Relaxed crystal structures

Ti2WO7 (C2/m), relaxed in r2SCAN+U:
{"group": "C2/m", "cell": {"a": 20.332, "b": 3.763, "c": 11.566, "beta": 120.8}, "sites": [["W", "2a", 0, 0, 0], ["W", "4i", 0.1836, 0, 0.0024], ["Ti", "4i", 0.1176, 0, 0.3749], ["Ti", "4i", 0.2982, 0, 0.3786], ["Ti", "4i", 0.9254, 0, 0.3812], ["O", "2b", 0, 0.5, 0], ["O", "4i", 0.0999, 0, 0.0174], ["O", "4i", 0.0463, 0, 0.187], ["O", "4i", 0.248, 0, 0.186], ["O", "4i", 0.87, 0, 0.1796], ["O", "4i", 0.2064, 0, 0.371], ["O", "4i", 0.0241, 0, 0.4183], ["O", "4i", 0.7099, 0, 0.004], ["O", "4i", 0.6294, 0, 0.4197], ["O", "4i", 0.826, 0, 0.4091], ["O", "4i", 0.3992, 0, 0.3692]]}

W5TeO18 (P-3), relaxed in r2SCAN+U:
{"group": "P-3", "cell": {"a": 5.176, "c": 13.139}, "sites": [["Te", "1a", 0, 0, 0], ["W", "2d", "1/3", "2/3", 0.1644], ["W", "2d", "1/3", "2/3", 0.6677], ["W", "1b", 0, 0, 0.5], ["O", "6g", 0.0749, 0.3314, 0.083], ["O", "6g", 0.5751, -0.0015, 0.2488], ["O", "6g", 0.7557, 0.6665, 0.4162]]}

W3TeO12 (R-3), relaxed in r2SCAN+U:
{"group": "R-3", "cell": {"a": 5.147, "c": 26.257}, "sites": [["Te", "3a", 0, 0, 0], ["W", "3b", 0, 0, 0.5], ["W", "6c", 0, 0, 0.2509], ["O", "18f", 0.9297, 0.6687, 0.0416], ["O", "18f", 0.4207, 0.0014, 0.1248]]}

W3TeO12 (P1), relaxed in r2SCAN+U:
{"group": "P1", "cell": {"a": 5.153, "b": 5.162, "c": 9.245, "alpha": 74.02, "beta": 106.15, "gamma": 119.91}, "sites": [["Te", "1a", 0, 0, 0], ["W", "1a", 0.5, 0.5079, 0.4999], ["W", "1a", 0.2612, 0.7509, 0.7534], ["W", "1a", 0.7609, 0.2579, 0.2465], ["O", "1a", 0.97, 0.6205, 0.1233], ["O", "1a", 0.3726, 0.2055, 0.1248], ["O", "1a", 0.7738, 0.0164, 0.1234], ["O", "1a", 0.0265, 0.363, 0.8736], ["O", "1a", 0.6257, 0.7679, 0.8756], ["O", "1a", 0.2099, 0.9555, 0.8739], ["O", "1a", 0.5391, 0.8573, 0.3723], ["O", "1a", 0.1169, 0.2764, 0.3725], ["O", "1a", 0.6975, 0.4315, 0.3748], ["O", "1a", 0.4413, 0.1, 0.6238], ["O", "1a", 0.8658, 0.6814, 0.6258], ["O", "1a", 0.2853, 0.5247, 0.6255]]}

UWO6 (R-3), relaxed in r2SCAN+U:
{"group": "R-3", "cell": {"a": 5.469, "c": 13.784}, "sites": [["U", "3a", 0, 0, 0], ["W", "3b", 0, 0, 0.5], ["O", "18f", 0.1038, 0.348, 0.0868]]}

NpWO6 (R-3), relaxed in r2SCAN+U:
{"group": "R-3", "cell": {"a": 5.403, "c": 13.721}, "sites": [["Np", "3a", 0, 0, 0], ["W", "3b", 0, 0, 0.5], ["O", "18f", 0.0938, 0.3467, 0.0865]]}

IrWO6 (R-3), relaxed in r2SCAN+U:
{"group": "R-3", "cell": {"a": 5.242, "c": 13.038}, "sites": [["Ir", "3a", 0, 0, 0], ["W", "3b", 0, 0, 0.5], ["O", "18f", 0.1097, 0.3323, 0.0831]]}

PuWO6 (R-3), relaxed in r2SCAN+U:
{"group": "R-3", "cell": {"a": 5.38, "c": 13.825}, "sites": [["Pu", "3a", 0, 0, 0], ["W", "3b", 0, 0, 0.5], ["O", "18f", 0.0906, 0.3453, 0.0869]]}

NpWO6 (P4), relaxed in r2SCAN+U:
{"group": "P4", "cell": {"a": 5.48, "c": 4.071}, "sites": [["Np", "1a", 0, 0, 0], ["W", "1b", 0.5, 0.5, 0.0811], ["O", "1a", 0, 0, 0.4988], ["O", "1b", 0.5, 0.5, 0.5071], ["O", "4d", 0.3041, 0.2197, 0.0009]]}

NpWO6 (Pc), relaxed in r2SCAN+U:
{"group": "Pc", "cell": {"a": 7.71, "b": 5.479, "c": 5.67, "beta": 89.38}, "sites": [["Np", "2a", 0, 0.2501, 0], ["W", "2a", 0.4999, 0.2494, 0.0769], ["O", "2a", 0.2645, 0.3118, 0.0042], ["O", "2a", 0.7352, 0.1874, -0.0022], ["O", "2a", 0.9642, 0.4556, 0.3408], ["O", "2a", 0.0365, 0.0433, 0.6595], ["O", "2a", 0.5293, 0.4931, 0.2751], ["O", "2a", 0.4699, 0.9931, 0.7783]]}

NpWO6 (P4/nmm), relaxed in r2SCAN+U:
{"group": "P4/nmm", "origin": 2, "cell": {"a": 7.506, "c": 6.779}, "sites": [["W", "2a", 0.75, 0.25, 0], ["Np", "2c", 0.25, 0.25, 0.1651], ["O", "2c", 0.25, 0.25, 0.4217], ["O", "2c", 0.25, 0.25, 0.9068], ["O", "8i", 0.25, 0.557, 0.152]]}

UWO6 (P-1), no spin, relaxed in r2SCAN+U:
{"group": "P-1", "cell": {"a": 5.706, "b": 5.595, "c": 9.684, "alpha": 72.9, "beta": 73.18, "gamma": 58.55}, "sites": [["U", "1a", 0, 0, 0], ["U", "1h", 0.5, 0.5, 0.5], ["W", "2i", 0.2408, 0.2517, 0.2547], ["O", "2i", 0.1153, 0.194, 0.1255], ["O", "2i", 0.0439, 0.6784, 0.5962], ["O", "2i", 0.1484, 0.6278, 0.1638], ["O", "2i", 0.4471, 0.8693, 0.338], ["O", "2i", 0.3625, 0.853, 0.8911], ["O", "2i", 0.4527, 0.3351, 0.3728]]}
